Relaxed surfaces of PbY2F8 (C2/m)

Miller indices refer to the conventional cell with roughly a = 6.9 Å, b = 10.4 Å, c = 4.2 Å, beta = 100.0°. A slab's termination, or an adsorbate's site, needn't be the most stable one. Unless it was free, the lattice is the bulk crystal's, which may come from another functional.

A (100) slab (32 F, 4 Pb and 8 Y atoms), relaxed in r2SCAN+rVV10 with the first 18 atoms held:
44
Lattice="4.2091 0 0 0 10.2552 0 0 0 27.9712" pbc="T T F"
F 0.338 0 11.506
Y 1.404 1.826 12.3
F 3.509 2.567 12.3
Pb 3.509 5.128 12.3
F 3.509 7.688 12.3
Y 1.404 8.429 12.3
F 2.471 0 13.094
F 1.448 3.73 13.579
F 1.448 6.525 13.579
F 0.66 1.398 14.393
F 0.66 8.858 14.393
F 3.847 5.128 14.877
Pb 2.809 0 15.671
F 2.809 2.56 15.671
Y 0.704 3.301 15.671
Y 0.704 6.954 15.671
F 2.809 7.695 15.671
F 1.77 5.128 16.465
F 2.083 1.533 7.617
F 2.083 8.723 7.617
F 1.574 5.128 7.843
Pb 0.683 0 8.683
F 0.034 2.721 8.809
F 0.034 7.535 8.809
Y 2.156 3.301 8.939
Y 2.156 6.954 8.939
F 3.305 5.128 9.739
F 2.098 1.404 10.188
F 2.098 8.851 10.188
F 1.41 3.737 11.002
F 1.41 6.518 11.002
F 0.699 1.391 16.969
F 0.699 8.864 16.969
F 0.011 3.723 17.783
F 0.011 6.532 17.783
F 3.013 0 18.232
Y 4.162 1.827 19.033
Y 4.162 8.429 19.033
F 2.074 2.407 19.162
F 2.074 7.848 19.162
Pb 1.426 5.128 19.288
F 0.535 0 20.128
F 0.025 3.595 20.354
F 0.025 6.66 20.354

A (110) slab (32 F, 4 Pb and 8 Y atoms), relaxed in r2SCAN+rVV10 with the first 18 atoms held:
44
Lattice="7.069 0 0 -2.8903 7.3078 0 0 0 26.568" pbc="T T F"
F 3.122 1.496 11.448
F -1.858 5.15 11.448
Y 1.109 2.597 11.47
Y 3.198 6.251 11.47
F 0.602 0.462 11.877
F 2.691 4.116 11.877
F 5.149 0.337 12.983
F 0.169 3.991 12.983
Pb 4.548 3.054 13.284
Pb -0.431 6.708 13.284
F 1.858 2.118 13.585
F 3.948 5.771 13.585
F -0.663 1.992 14.691
F 1.426 5.646 14.691
F 3.886 0.958 15.12
Y 0.919 3.512 15.098
F -1.094 4.612 15.12
Y 3.008 7.166 15.098
F 4.458 0.245 7.592
Pb 6.737 0.489 7.876
F -0.818 2.687 7.928
F -0.79 6.131 8.752
F 3.877 2.658 9.184
F 3.745 5.513 9.374
Y 3.392 0.511 9.459
F 1.326 1.366 9.465
Y -1.534 4.102 9.478
F 5.659 0.512 9.878
F 0.61 3.991 9.899
F 0.994 6.326 11.043
F 5.905 2.651 11.205
F -1.788 7.112 15.363
F 3.123 3.436 15.525
F 1.348 1.943 16.69
F 3.507 5.771 16.669
F 5.681 1.088 17.103
Y 3.616 1.944 17.109
Y -1.418 5.66 17.09
F 0.372 4.25 17.194
F 0.24 7.104 17.384
F 4.907 3.631 17.816
F -2.134 7.076 18.64
Pb 0.271 1.966 18.692
F 2.549 2.209 18.976

A (001) slab (24 F, 3 Pb and 6 Y atoms), relaxed in r2SCAN+rVV10 with the first 11 atoms held:
33
Lattice="6.1764 0 0 -2.3373 5.7171 0 0 0 26.8082" pbc="T T F"
F 3.574 0.717 11.771
F -0.689 3.579 11.771
Pb 3.362 5.007 11.771
F 0.891 1.327 12.626
F 3.591 2.84 13.529
F 1.27 4.399 13.529
Y 2.72 0.775 13.832
Y -0.312 2.811 13.832
F 4.993 0.745 14.135
F -1.2 4.904 14.135
F 1.516 2.258 15.037
F 4.213 1.433 7.757
F -0.268 4.442 7.757
Pb 0.003 0.004 8.038
F 1.38 2.055 8.41
F 4.042 3.583 9.491
F 1.787 5.097 9.491
Y 3.216 1.486 9.661
Y 0.158 3.539 9.661
F 5.53 1.439 10.034
F -0.761 5.664 10.034
F 1.965 2.926 10.86
F 3.132 0.159 15.928
F -1.037 2.959 15.928
Pb 2.815 4.191 15.894
F 0.367 0.546 16.884
F 3.23 2.325 17.511
F 0.93 3.869 17.511
Y 2.335 0.221 17.993
Y -0.679 2.245 17.993
F 4.357 0.51 18.798
F -1.177 4.226 18.798
F 1.019 1.517 19.18

A (021) slab (32 F, 4 Pb and 8 Y atoms), relaxed in r2SCAN+rVV10 with the first 18 atoms held:
44
Lattice="6.8865 0 0 2.5874 6.5785 0 0 0 28.1448" pbc="T T F"
F 3.576 2.046 11.8
F 0.815 0.391 11.972
Y 5.603 6.446 12.004
Pb 6.031 2.582 12.466
Y 2.16 5.296 12.928
F 4.36 4.772 12.961
F 1.599 3.118 13.133
F 6.846 5.152 13.433
F 2.587 0.581 14.074
F 6.031 0.586 14.07
F 4.36 2.594 14.712
F 2.72 4.628 15.012
Y 2.16 2.449 15.217
F 6.846 2.973 15.184
Pb 5.175 5.164 15.679
Y 5.603 1.299 16.141
F 0.917 0.775 16.173
F 7.63 5.699 16.345
F 6.549 1.912 7.683
F 1.796 3.558 8.178
F 4.406 4.091 8.528
F 7.255 5.804 8.532
Y 6.555 3.763 8.812
Pb 6.629 0.171 9.261
Y 3.065 2.743 9.73
F 2.603 0.589 9.874
F 5.237 2.077 9.868
F 7.716 2.59 10.332
F 2.623 4.571 10.836
F 5.948 4.551 10.834
F 7.798 6.542 11.474
F 3.407 1.204 16.671
F 1.696 3.174 17.309
F 5.258 3.194 17.31
F 3.489 5.155 17.813
F 6.015 0.578 18.271
F 5.968 5.668 18.276
Y 8.14 5.002 18.415
Pb 1.989 0.996 18.884
Y 4.65 3.982 19.333
F 3.95 1.941 19.613
F 6.799 3.654 19.617
F 2.523 4.187 19.967
F 4.656 5.833 20.462

A (001) slab (48 F, 6 Pb and 12 Y atoms), relaxed in r2SCAN+rVV10 with the first 28 atoms held:
66
Lattice="6.1764 0 0 -1.5019 11.4342 0 0 0 27.6635" pbc="T T F"
Pb 5.699 0.711 11.771
F 1.649 2.138 11.771
F -0.265 5 11.771
Pb 1.86 6.428 11.771
F 3.986 7.855 11.771
F 2.072 10.717 11.771
F 3.229 4.39 12.626
F -0.61 10.107 12.626
F 3.608 1.319 13.529
F -0.248 2.877 13.529
F -0.232 7.036 13.529
F 2.089 8.594 13.529
Y 2.025 2.906 13.832
Y 5.057 4.942 13.832
Y 4.362 8.623 13.832
Y 1.218 10.66 13.832
F 1.137 0.813 14.135
F 1.154 4.972 14.135
F 3.475 6.53 14.135
F 3.492 10.689 14.135
F 3.854 3.459 15.037
F 0.015 9.176 15.037
Pb 5.222 1.421 15.892
F 1.171 2.848 15.892
F -0.743 5.711 15.892
Pb 1.383 7.138 15.892
F 3.509 8.566 15.892
F 1.595 11.428 15.892
F 0.301 4.323 7.748
F 4.342 7.028 7.738
Pb 2.276 5.752 8.062
F 3.6 3.604 8.431
F 0.07 9.181 8.441
F 3.597 0.523 8.865
F 2.485 7.903 9.384
F 0.217 2.189 9.457
F 0.232 6.335 9.504
Y 5.495 4.222 9.64
Y 4.808 7.967 9.619
Y 2.391 2.141 9.711
Y 1.602 9.971 9.751
F 3.838 9.992 9.894
F 3.863 5.789 10.012
F 1.648 4.286 10.05
F 1.546 0.078 10.236
F 4.249 2.638 10.81
F 0.443 8.483 10.943
F -1.039 10.8 16.721
F 2.834 5.21 16.853
F -0.64 7.77 17.427
F 5.434 3.562 17.613
F 3.219 2.06 17.651
F 1.742 9.291 17.77
Y 3.978 9.312 17.913
Y 1.587 3.627 18.023
Y 4.691 5.708 17.953
Y 0.772 11.316 18.045
F 0.674 1.514 18.16
F 0.689 5.66 18.206
F 3.096 11.38 18.28
F 3.485 7.326 18.799
F 3.483 4.245 19.232
F -0.665 10.102 19.222
Pb 4.806 2.097 19.601
F 2.74 0.82 19.926
F 0.605 3.525 19.915

A (110) slab (48 F, 6 Pb and 12 Y atoms), relaxed in r2SCAN+rVV10 with the first 28 atoms held:
66
Lattice="7.069 0 0 -2.8903 7.3078 0 0 0 32.202" pbc="T T F"
F 5.149 0.337 12.983
F 0.169 3.991 12.983
Pb 4.548 3.054 13.284
Pb -0.431 6.708 13.284
F 1.858 2.118 13.585
F 3.948 5.771 13.585
F -0.663 1.992 14.691
F 1.426 5.646 14.691
F 3.886 0.958 15.12
Y 0.919 3.512 15.098
F -1.094 4.612 15.12
Y 3.008 7.166 15.098
F 3.151 3.464 15.438
F -1.828 7.117 15.438
F 1.336 2.046 16.764
F 3.425 5.699 16.764
F 5.581 0.897 17.082
Y 3.568 1.997 17.104
F 0.601 4.551 17.082
Y -1.412 5.651 17.104
F 5.15 3.517 17.511
F 0.17 7.171 17.511
F 2.628 3.391 18.617
F -2.351 7.045 18.617
Pb -0.062 2.455 18.918
Pb 2.028 6.109 18.918
F 4.317 1.518 19.219
F -0.662 5.172 19.219
F 4.438 0.237 7.604
Pb 6.715 0.483 7.875
F -0.855 2.681 7.918
F -0.801 6.123 8.738
F 3.854 2.639 9.223
F 3.735 5.511 9.364
Y 3.375 0.486 9.475
F 1.302 1.345 9.472
Y -1.554 4.099 9.468
F 5.647 0.507 9.886
F 0.596 3.987 9.869
F 1.003 6.306 11.061
F 5.891 2.669 11.192
F -1.814 5.216 11.424
F 3.048 1.435 11.475
Y 1.094 2.61 11.453
Y 3.219 6.248 11.471
F 2.731 4.11 11.805
F 0.561 0.487 11.926
F 1.837 1.368 20.276
F 3.845 5.053 20.397
F 6.418 0.421 20.727
Y 3.357 2.915 20.731
Y -1.587 6.553 20.749
F 1.321 3.947 20.778
F 0.685 6.494 21.01
F 5.574 2.857 21.141
F 3.819 1.348 22.316
F -1.089 5.176 22.333
F 1.095 0.51 22.73
Y 6.091 1.369 22.727
Y 1.061 5.064 22.734
F 2.841 3.652 22.838
F 2.723 6.524 22.979
F 0.308 3.04 23.464
Pb 2.751 1.372 24.327
F 0.362 6.482 24.284
F 5.028 1.618 24.598

A (001) slab (40 F, 5 Pb and 10 Y atoms), relaxed in r2SCAN+rVV10 with the first 22 atoms held:
55
Lattice="6.1764 0 0 -2.3373 5.7171 0 0 0 35.0505" pbc="T T F"
F 3.591 2.84 13.529
F 1.27 4.399 13.529
Y 2.72 0.775 13.832
Y -0.312 2.811 13.832
F 4.993 0.745 14.135
F -1.2 4.904 14.135
F 1.516 2.258 15.037
F 3.097 0.006 15.892
F -1.166 2.869 15.892
Pb 2.885 4.296 15.892
F 0.414 0.617 16.748
F 3.114 2.13 17.65
F 0.793 3.688 17.65
Y 2.243 0.064 17.953
Y -0.789 2.1 17.953
F 4.516 0.035 18.256
F -1.677 4.194 18.256
F 1.039 1.548 19.158
F 4.533 2.158 20.014
Pb 2.408 3.586 20.014
F 0.282 5.013 20.014
F 3.776 5.624 20.869
F 4.219 1.442 7.764
F -0.262 4.451 7.764
Pb 0.014 0.02 8.081
F 1.405 2.093 8.432
F 4.048 3.603 9.522
F 1.804 5.11 9.522
Y 3.233 1.503 9.665
Y 0.168 3.561 9.665
F 5.541 1.47 10.041
F -0.736 5.685 10.041
F 1.978 2.946 10.903
F 3.591 0.748 11.778
F -0.666 3.607 11.778
Pb 3.307 4.925 11.886
F 0.894 1.332 12.659
F 2.598 1.402 21.833
F 0.315 2.935 21.833
Y 4.876 1.365 22.073
Y -0.582 5.03 22.073
F 4.026 3.467 22.324
F 1.685 5.039 22.324
F 0.502 0.748 23.316
Pb 1.805 2.688 24.148
F 4.153 1.513 24.172
F -0.172 4.417 24.172
F 3.207 4.775 25.135
F 2.238 0.851 25.751
F -0.059 2.393 25.751
Y 4.506 0.764 26.23
Y -0.998 4.46 26.23
F 4.015 2.744 27.042
F 1.021 4.755 27.042
F 0.03 0.045 27.418

A (100) slab (48 F, 6 Pb and 12 Y atoms), relaxed in r2SCAN+rVV10 with the first 22 atoms held:
66
Lattice="4.2091 0 0 0 10.2552 0 0 0 34.7139" pbc="T T F"
F 0.66 1.398 14.393
F 0.66 8.858 14.393
F 3.847 5.128 14.877
Pb 2.809 0 15.671
F 2.809 2.56 15.671
Y 0.704 3.301 15.671
Y 0.704 6.954 15.671
F 2.809 7.695 15.671
F 1.77 5.128 16.465
F 0.748 1.398 16.95
F 0.748 8.858 16.95
F 4.169 3.73 17.764
F 4.169 6.525 17.764
F 3.147 0 18.249
Y 0.004 1.826 19.043
F 2.109 2.567 19.043
Pb 2.109 5.128 19.043
F 2.109 7.688 19.043
Y 0.004 8.429 19.043
F 1.07 0 19.836
F 0.048 3.73 20.321
F 0.048 6.525 20.321
F 2.107 1.536 7.595
F 2.107 8.72 7.595
F 1.578 5.128 7.832
Pb 0.702 0 8.636
F 0.052 2.721 8.803
F 0.052 7.534 8.803
Y 2.174 3.303 8.928
Y 2.174 6.952 8.928
F 3.309 5.128 9.719
F 2.085 1.392 10.169
F 2.085 8.863 10.169
F 1.457 3.73 11.002
F 1.457 6.525 11.002
F 0.357 0 11.53
Y 1.397 1.805 12.289
F 3.514 2.551 12.265
Pb 3.192 5.128 12.332
F 3.514 7.704 12.265
Y 1.397 8.45 12.289
F 2.479 0 13.11
F 1.481 3.722 13.579
F 1.481 6.533 13.579
F 3.437 1.406 21.135
F 3.437 8.849 21.135
F 2.439 5.128 21.604
Pb 1.725 0 22.382
F 1.403 2.576 22.449
Y 3.521 3.323 22.425
Y 3.521 6.932 22.425
F 1.403 7.679 22.449
F 0.351 5.128 23.184
F 3.46 1.398 23.712
F 3.46 8.857 23.712
F 2.833 3.735 24.545
F 2.833 6.52 24.545
F 1.608 0 24.995
Y 2.743 1.825 25.786
Y 2.743 8.431 25.786
F 0.657 2.406 25.911
F 0.657 7.849 25.911
Pb 0.007 5.128 26.078
F 3.339 0 26.882
F 2.81 3.592 27.119
F 2.81 6.663 27.119
